Relaxed structures: P63/mmc Tl(10-10) on P-6m2 WC(10-10)

3 cells of Tl(10-10) on 7 of WC(10-10), with [1-21-3] along [2-423]; the film is strained by +1.0% and −1.8% in the plane and +0.9% along its normal. The learned potential PET-MAD placed the film on the substrate, for up to three pairs of terminations. DFT then relaxed up to 6 Å on each side of the interface, with the rest of the substrate held and the rest of the film rigid, and the same atoms of each slab alone.

The interface (C35Tl24W35), relaxed in r2SCAN+rVV10:
94
Lattice="2.8329 5.8098 0 -8.4986 2.9049 0 0 0 35.84" pbc="T T F"
W -5.668 2.905 6.505
W -2.835 2.905 6.505
W -0.002 2.905 6.505
W -5.668 5.809 6.505
W -2.835 5.809 6.505
W -0.002 5.809 6.505
W 2.831 5.809 6.505
C -1.42 1.452 7.231
C -7.086 4.357 7.231
C -4.253 4.357 7.231
C -1.42 4.357 7.231
C 1.413 4.357 7.231
C -4.253 7.262 7.231
C -1.42 7.262 7.231
W -2.834 1.452 8.936
W -0.001 1.452 8.936
W -5.667 4.357 8.936
W -2.834 4.357 8.936
W -0.001 4.357 8.936
W -5.667 7.262 8.936
W -2.834 7.262 8.936
C -7.087 2.905 9.792
C -4.254 2.905 9.792
C -1.421 2.905 9.792
C 1.411 2.905 9.792
C -4.254 5.81 9.792
C -1.421 5.81 9.792
C 1.411 5.81 9.792
W 0 0 11.466
W -5.666 2.905 11.466
W -2.833 2.905 11.466
W 0 2.905 11.466
W -5.666 5.81 11.466
W -2.833 5.81 11.466
W 0 5.81 11.466
C -4.249 1.453 12.305
C -1.416 1.453 12.305
C -7.082 4.357 12.305
C -4.249 4.357 12.305
C -1.416 4.357 12.305
C 1.416 4.357 12.305
C -4.249 7.262 12.305
W -2.833 1.452 13.984
W 0 1.453 13.984
W -5.666 4.358 13.984
W -2.833 4.358 13.984
W 0 4.358 13.984
W -5.665 7.262 13.985
W -2.833 7.262 13.984
C -7.083 2.905 14.822
C -4.249 2.905 14.822
C -1.417 2.905 14.821
C -7.081 5.811 14.822
C -4.249 5.811 14.821
C -1.416 5.81 14.819
C 1.417 5.81 14.821
W -5.664 2.908 16.505
W -2.833 2.905 16.512
W 0 2.901 16.504
W -5.662 5.812 16.512
W -2.835 5.808 16.505
W 0.004 5.814 16.506
W 2.83 5.809 16.511
C -1.417 1.456 17.206
C -7.079 4.357 17.198
C -4.247 4.354 17.203
C -1.412 4.359 17.187
C 1.414 4.356 17.203
C -4.251 7.266 17.2
C -1.42 7.262 17.194
Tl -0.383 4.368 19.474
Tl -2.283 7.239 19.497
Tl -7.028 4.348 19.568
Tl -5.561 7.256 19.624
Tl -1.776 1.463 19.685
Tl -3.705 4.368 19.678
Tl -5.75 3.116 22.311
Tl 0.816 3.105 22.322
Tl -1.037 6.024 22.304
Tl -2.462 3.109 23.144
Tl -4.359 6.02 23.2
Tl 2.269 5.987 23.182
Tl -4.859 1.714 25.219
Tl -6.748 4.618 25.219
Tl -0.138 4.618 25.219
Tl -1.554 1.714 26.225
Tl -3.443 4.619 26.225
Tl -5.332 7.524 26.225
Tl -5.801 3.159 28.271
Tl 0.81 3.159 28.271
Tl -1.079 6.064 28.271
Tl -0.61 0.257 29.265
Tl -2.498 3.162 29.265
Tl -4.387 6.067 29.265

The strained slab of P63/mmc Tl(10-10) alone (Tl24), relaxed in r2SCAN+rVV10:
24
Lattice="2.8329 5.8098 0 -8.4986 2.9049 0 0 0 24" pbc="T T F"
Tl -6.59 4.323 7.216
Tl 0.02 4.322 7.217
Tl -1.869 7.227 7.217
Tl -1.364 1.367 8.014
Tl -3.252 4.272 8.014
Tl -5.141 7.178 8.014
Tl -5.726 2.996 10.115
Tl 0.883 2.993 10.114
Tl -1.005 5.899 10.115
Tl -2.383 2.948 11.059
Tl -4.271 5.853 11.058
Tl 2.338 5.851 11.058
Tl -4.899 1.749 12.996
Tl -6.787 4.654 12.996
Tl -0.177 4.654 12.996
Tl -1.594 1.75 14.002
Tl -3.483 4.655 14.002
Tl -5.371 7.56 14.002
Tl -5.84 3.195 16.047
Tl 0.77 3.195 16.047
Tl -1.119 6.1 16.047
Tl -0.649 0.293 17.041
Tl -2.538 3.198 17.041
Tl -4.426 6.103 17.041
